Relaxed structures: P-3m1 MgO2H2(0001) on Fd-3m Si(100)

5 cells of MgO2H2(0001) on 3 of Si(100), with [1-100] along [001]; the film is strained by +4.5% and +0.5% in the plane and −0.7% along its normal. The learned potential PET-MAD placed the film on the substrate, for up to three pairs of terminations. DFT then relaxed up to 6 Å on each side of the interface, with the rest of the substrate held and the rest of the film rigid, and the same atoms of each slab alone.

The interface (46 H, 20 Mg, 40 O and 51 Si atoms), relaxed in r2SCAN+rVV10:
157
Lattice="3.8403 3.8403 0 -7.6806 3.8403 0 0 0 56" pbc="T T F"
H -1.918 1.659 6.619
H -5.758 5.5 6.619
H -1.918 5.5 6.619
H -5.766 3.69 7.769
H -1.926 3.69 7.769
H 1.915 3.691 7.769
Si -1.921 2.223 7.993
Si 1.92 2.223 7.993
Si -1.921 6.063 7.993
Si -0.001 1.895 9.284
Si -3.842 5.736 9.284
Si -0.001 5.736 9.284
Si -3.84 3.818 10.64
Si 0 3.818 10.64
Si -3.84 7.658 10.64
Si -5.761 3.842 11.996
Si -1.921 3.842 11.996
Si 1.92 3.842 11.996
Si -1.92 1.92 13.351
Si 1.92 1.92 13.351
Si -1.92 5.76 13.351
Si -3.84 1.92 14.709
Si 0 1.92 14.709
Si -3.84 5.76 14.709
Si 0 0 16.066
Si -3.84 3.84 16.066
Si 0 3.84 16.066
Si -5.76 3.84 17.424
Si -1.92 3.84 17.424
Si 1.92 3.84 17.424
Si -1.92 1.92 18.782
Si 1.92 1.92 18.782
Si -1.92 5.76 18.782
Si -3.84 1.92 20.14
Si 0 1.92 20.14
Si -3.84 5.76 20.14
Si 0 0 21.497
Si -3.84 3.84 21.497
Si 0 3.84 21.497
Si -5.76 3.84 22.855
Si -1.92 3.84 22.855
Si 1.92 3.84 22.855
Si -1.92 1.92 24.213
Si 1.92 1.92 24.213
Si -1.92 5.76 24.213
Si 0.004 1.969 25.546
Si 0.004 5.71 25.568
Si -3.842 5.761 25.613
Si 0.003 0.085 26.905
Si -3.851 3.762 26.933
Si 0.018 3.831 27.009
Si -5.769 3.855 28.3
Si -1.917 3.691 28.384
Si 2.004 3.908 28.354
Si -2.858 5.705 29.089
Si -2.793 1.865 29.545
Si -5.097 5.759 29.492
H -0.811 2.243 31.685
H 2.055 2.921 31.716
H -6.386 3.761 31.703
H -3.399 4.469 31.705
H -0.264 5.311 31.703
O -0.999 2.199 32.624
O 2.052 2.965 32.676
O -6.386 3.741 32.661
O -3.32 4.499 32.66
O -0.254 5.273 32.662
Mg 1.54 4.753 33.642
Mg 0.782 1.677 33.696
Mg -4.601 3.213 33.677
Mg -1.53 3.987 33.651
Mg -3.833 6.287 33.666
O -0.514 0.398 34.691
O -2.797 2.693 34.679
O 0.257 3.471 34.694
O -5.113 5 34.709
O -2.049 5.771 34.694
H -2.749 2.695 35.64
H -0.524 0.399 35.653
H 0.267 3.515 35.654
H -5.089 5.006 35.671
H -2.046 5.776 35.656
H -0.991 2.183 36.268
H 2.039 2.936 36.269
H -6.404 3.72 36.268
H -3.322 4.47 36.269
H -0.256 5.276 36.268
O -1.009 2.193 37.23
O 2.063 2.961 37.23
O -6.385 3.729 37.23
O -3.313 4.497 37.23
O -0.241 5.265 37.23
Mg 0.779 1.675 38.251
Mg -4.597 3.211 38.251
Mg -1.525 3.979 38.251
Mg 1.547 4.747 38.251
Mg -3.829 6.284 38.251
O -0.506 0.388 39.27
O -2.81 2.692 39.27
O 0.262 3.461 39.27
O -5.114 4.997 39.27
O -2.042 5.765 39.27
H -0.495 0.399 40.235
H -2.799 2.703 40.235
H 0.273 3.471 40.235
H -5.104 5.007 40.235
H -2.031 5.775 40.235
H -1.019 2.181 40.808
H 2.053 2.949 40.808
H -6.395 3.717 40.808
H -3.323 4.486 40.808
H -0.251 5.253 40.808
O -1.009 2.193 41.774
O 2.063 2.961 41.774
O -6.385 3.729 41.774
O -3.313 4.497 41.774
O -0.241 5.265 41.774
Mg 0.779 1.675 42.794
Mg -4.597 3.211 42.794
Mg -1.525 3.979 42.794
Mg 1.547 4.747 42.794
Mg -3.829 6.284 42.794
O -0.506 0.388 43.813
O -2.81 2.692 43.813
O 0.262 3.461 43.813
O -5.114 4.997 43.813
O -2.042 5.765 43.813
H -0.495 0.399 44.779
H -2.799 2.703 44.779
H 0.273 3.471 44.779
H -5.104 5.007 44.779
H -2.031 5.775 44.779
H -1.024 2.176 45.404
H 2.048 2.945 45.404
H -6.401 3.712 45.404
H -3.328 4.481 45.404
H -0.256 5.249 45.404
O -1.008 2.193 46.364
O 2.064 2.961 46.364
O -6.384 3.729 46.364
O -3.312 4.497 46.364
O -0.24 5.265 46.364
Mg 0.777 1.675 47.393
Mg -4.599 3.211 47.393
Mg -1.527 3.979 47.393
Mg 1.545 4.747 47.393
Mg -3.831 6.283 47.393
O -0.51 0.385 48.397
O -2.814 2.689 48.397
O 0.258 3.457 48.397
O -5.118 4.994 48.397
O -2.046 5.761 48.397
H -0.489 0.397 49.353
H -2.793 2.701 49.353
H 0.279 3.469 49.353
H -5.097 5.005 49.353
H -2.025 5.773 49.353

The strained slab of P-3m1 MgO2H2(0001) alone (40 H, 20 Mg and 40 O atoms), relaxed in r2SCAN+rVV10:
100
Lattice="3.8403 3.8403 0 -7.6806 3.8403 0 0 0 30.72" pbc="T T F"
H -1.013 2.175 6.528
H 2.059 2.943 6.528
H -6.389 3.711 6.528
H -3.317 4.479 6.528
H -0.245 5.247 6.528
O -0.996 2.194 7.485
O 2.076 2.962 7.485
O -6.373 3.73 7.485
O -3.301 4.498 7.484
O -0.228 5.266 7.484
Mg 0.788 1.674 8.499
Mg -4.588 3.211 8.499
Mg -1.516 3.979 8.499
Mg 1.556 4.747 8.499
Mg -3.82 6.283 8.499
O -0.497 0.389 9.524
O -2.801 2.694 9.524
O 0.271 3.462 9.524
O -5.105 4.998 9.524
O -2.033 5.766 9.524
H -0.486 0.402 10.485
H -2.79 2.706 10.485
H 0.282 3.474 10.485
H -5.094 5.01 10.485
H -2.022 5.779 10.485
H -1.014 2.18 11.107
H 2.058 2.948 11.107
H -6.391 3.716 11.107
H -3.318 4.484 11.107
H -0.246 5.252 11.107
O -1.002 2.193 12.069
O 2.07 2.961 12.069
O -6.378 3.729 12.069
O -3.306 4.497 12.069
O -0.234 5.266 12.069
Mg 0.786 1.675 13.09
Mg -4.591 3.212 13.09
Mg -1.518 3.98 13.09
Mg 1.554 4.748 13.09
Mg -3.822 6.284 13.09
O -0.499 0.389 14.109
O -2.803 2.693 14.109
O 0.269 3.461 14.109
O -5.108 4.997 14.109
O -2.035 5.765 14.109
H -0.488 0.399 15.074
H -2.793 2.703 15.074
H 0.28 3.471 15.074
H -5.097 5.007 15.074
H -2.025 5.775 15.074
H -1.012 2.182 15.647
H 2.06 2.95 15.647
H -6.388 3.718 15.647
H -3.316 4.486 15.647
H -0.244 5.254 15.647
O -1.002 2.193 16.613
O 2.07 2.961 16.613
O -6.378 3.729 16.613
O -3.306 4.497 16.613
O -0.234 5.266 16.613
Mg 0.786 1.675 17.633
Mg -4.591 3.212 17.633
Mg -1.518 3.98 17.633
Mg 1.554 4.748 17.633
Mg -3.822 6.284 17.633
O -0.499 0.389 18.652
O -2.803 2.693 18.652
O 0.269 3.461 18.652
O -5.108 4.997 18.652
O -2.035 5.765 18.652
H -0.488 0.399 19.618
H -2.793 2.703 19.618
H 0.28 3.471 19.618
H -5.097 5.007 19.618
H -2.025 5.775 19.618
H -1.017 2.177 20.243
H 2.055 2.945 20.243
H -6.394 3.713 20.243
H -3.321 4.481 20.243
H -0.249 5.249 20.243
O -1.001 2.193 21.202
O 2.071 2.961 21.202
O -6.377 3.729 21.202
O -3.305 4.497 21.202
O -0.233 5.265 21.202
Mg 0.784 1.675 22.232
Mg -4.592 3.211 22.232
Mg -1.52 3.979 22.232
Mg 1.552 4.747 22.232
Mg -3.824 6.283 22.232
O -0.503 0.385 23.236
O -2.807 2.69 23.236
O 0.265 3.458 23.236
O -5.112 4.994 23.236
O -2.039 5.762 23.236
H -0.482 0.397 24.192
H -2.786 2.701 24.192
H 0.286 3.469 24.192
H -5.09 5.005 24.192
H -2.018 5.773 24.192
